Relaxed crystal structures

KLiCd3O4 (Cm), relaxed in HSE06:
{"group": "Cm", "cell": {"a": 11.853, "b": 3.614, "c": 8.635, "beta": 132.43}, "sites": [["K", "2a", 0, 0, 0], ["Li", "2a", 0.4349, 0, 0.6562], ["Cd", "2a", 0.1794, 0, 0.824], ["Cd", "2a", 0.694, 0, 0.4845], ["Cd", "2a", 0.8731, 0, 0.2604], ["O", "2a", 0.2742, 0, 0.6811], ["O", "2a", 0.4558, 0, 0.2063], ["O", "2a", 0.6459, 0, 0.9344], ["O", "2a", 0.9054, 0, 0.5358]]}

K2Cd2O3 (P21/c), relaxed in HSE06:
{"group": "P2_1/c", "cell": {"a": 6.828, "b": 6.67, "c": 6.755, "beta": 123.18}, "sites": [["K", "4e", 0.8381, 0.6522, 0.254], ["Cd", "4e", 0.6628, 0.1225, 0.2391], ["O", "4e", 0.6221, 0.1046, 0.8876], ["O", "2c", 0, 0, 0.5]]}

LiCdO (R-3m), relaxed in HSE06:
{"group": "R-3m", "cell": {"a": 3.414, "c": 26.942}, "sites": [["Li", "6c", 0, 0, 0.1945], ["Cd", "6c", 0, 0, 0.0488], ["O", "6c", 0, 0, 0.1221]]}

LiCdO (P-3m1), relaxed in HSE06:
{"group": "P-3m1", "cell": {"a": 3.301, "c": 8.119}, "sites": [["Cd", "2c", 0, 0, 0.1634], ["O", "2d", "1/3", "2/3", 0.3415], ["Li", "2d", "1/3", "2/3", 0.5851]]}

Li5CdO3 (P2/m), relaxed in HSE06:
{"group": "P2/m", "cell": {"a": 5.495, "b": 3.226, "c": 10.981, "beta": 100.29}, "sites": [["Cd", "2m", 0.0243, 0, 0.1235], ["Li", "2n", 0.5533, 0.5, 0.1915], ["Li", "2m", 0.4235, 0, 0.3152], ["Li", "2n", 0.9397, 0.5, 0.314], ["Li", "2m", 0.8113, 0, 0.4373], ["Li", "2n", 0.3118, 0.5, 0.4412], ["O", "2m", 0.7392, 0, 0.2533], ["O", "2n", 0.2513, 0.5, 0.2571], ["O", "1g", 0.5, 0, 0.5], ["O", "1f", 0, 0.5, 0.5]]}

Li5CdO3 (C2/m), relaxed in r2SCAN:
{"group": "C2/m", "cell": {"a": 14.762, "b": 3.218, "c": 7.928, "beta": 109.43}, "sites": [["Cd", "4i", 0.0082, 0, 0.8379], ["O", "4i", 0.7373, 0, 0.1619], ["O", "4i", 0.5679, 0, 0.6984], ["O", "4i", 0.8555, 0, 0.5842], ["Li", "4i", 0.6951, 0, 0.9039], ["Li", "4i", 0.2852, 0, 0.6085], ["Li", "4i", 0.5686, 0, 0.4515], ["Li", "4i", 0.8609, 0, 0.335], ["Li", "4i", 0.1743, 0, 0.182]]}

Li5CdO3 (P21/m), relaxed in HSE06:
{"group": "P2_1/m", "cell": {"a": 13.838, "b": 3.22, "c": 7.962, "beta": 100.79}, "sites": [["Cd", "2e", 0.1237, 0.25, 0.216], ["Cd", "2e", 0.0883, 0.25, 0.8746], ["O", "2e", 0.3392, 0.75, 0.1143], ["O", "2e", 0.1829, 0.75, 0.4162], ["O", "2e", 0.3908, 0.25, 0.4672], ["O", "2e", 0.0301, 0.75, 0.6731], ["O", "2e", 0.2518, 0.25, 0.7664], ["O", "2e", 0.4601, 0.75, 0.8178], ["Li", "2e", 0.3158, 0.75, 0.3438], ["Li", "2e", 0.3257, 0.75, 0.8644], ["Li", "2e", 0.1788, 0.75, 0.6651], ["Li", "2e", 0.3951, 0.25, 0.7173], ["Li", "2e", 0.4063, 0.25, 0.2293], ["Li", "2e", 0.0429, 0.75, 0.4357], ["Li", "2e", 0.2539, 0.25, 0.5183], ["Li", "2e", 0.2758, 0.25, 0.0234], ["Li", "2e", 0.4687, 0.75, 0.0733], ["Li", "2e", 0.4556, 0.75, 0.5616]]}

Li14Cd4O9 (C2/m), relaxed in HSE06:
{"group": "C2/m", "cell": {"a": 5.58, "b": 9.667, "c": 10.969, "beta": 99.84}, "sites": [["Cd", "8j", 0.0401, 0.3334, 0.1233], ["Li", "4i", 0.0638, 0, 0.1948], ["Li", "4i", 0.4487, 0, 0.3149], ["Li", "8j", 0.4324, 0.3269, 0.3149], ["Li", "4i", 0.8176, 0, 0.4385], ["Li", "8j", 0.8109, 0.3357, 0.4403], ["O", "4i", 0.7597, 0, 0.2569], ["O", "8j", 0.7475, 0.3374, 0.2566], ["O", "2d", 0, 0.5, 0.5], ["O", "4h", 0, 0.1678, 0.5]]}

Li5CdO3 (P2/c), relaxed in HSE06:
{"group": "P2/c", "cell": {"a": 10.982, "b": 6.368, "c": 5.541, "beta": 99.22}, "sites": [["Cd", "4g", 0.1237, 0.1429, 0.2996], ["Li", "4g", 0.1925, 0.6229, 0.3208], ["Li", "4g", 0.3126, 0.1179, 0.685], ["Li", "4g", 0.317, 0.6317, 0.6989], ["Li", "4g", 0.4399, 0.1257, 0.0607], ["Li", "4g", 0.4386, 0.6241, 0.0677], ["O", "4g", 0.2539, 0.1282, -0.0011], ["O", "4g", 0.2571, 0.6191, 0.0128], ["O", "2f", 0.5, 0.8765, 0.25], ["O", "2f", 0.5, 0.3732, 0.25]]}

Li5Cd2O4 (P2/c), relaxed in HSE06:
{"group": "P2/c", "cell": {"a": 13.625, "b": 6.447, "c": 5.598, "beta": 89.64}, "sites": [["Cd", "4g", 0.0984, 0.1444, 0.2581], ["Cd", "2f", 0.5, 0.125, 0.25], ["Cd", "2f", 0.5, 0.6249, 0.25], ["Li", "4g", 0.1539, 0.623, 0.2567], ["Li", "4g", 0.2468, 0.1174, 0.5814], ["Li", "4g", 0.2509, 0.6315, 0.5944], ["Li", "4g", 0.35, 0.1251, 0.9144], ["Li", "4g", 0.3494, 0.6249, 0.9241], ["O", "4g", 0.2014, 0.1286, 0.9152], ["O", "4g", 0.204, 0.6189, 0.9276], ["O", "4g", 0.3943, 0.124, 0.5844], ["O", "4g", 0.395, 0.626, 0.586]]}
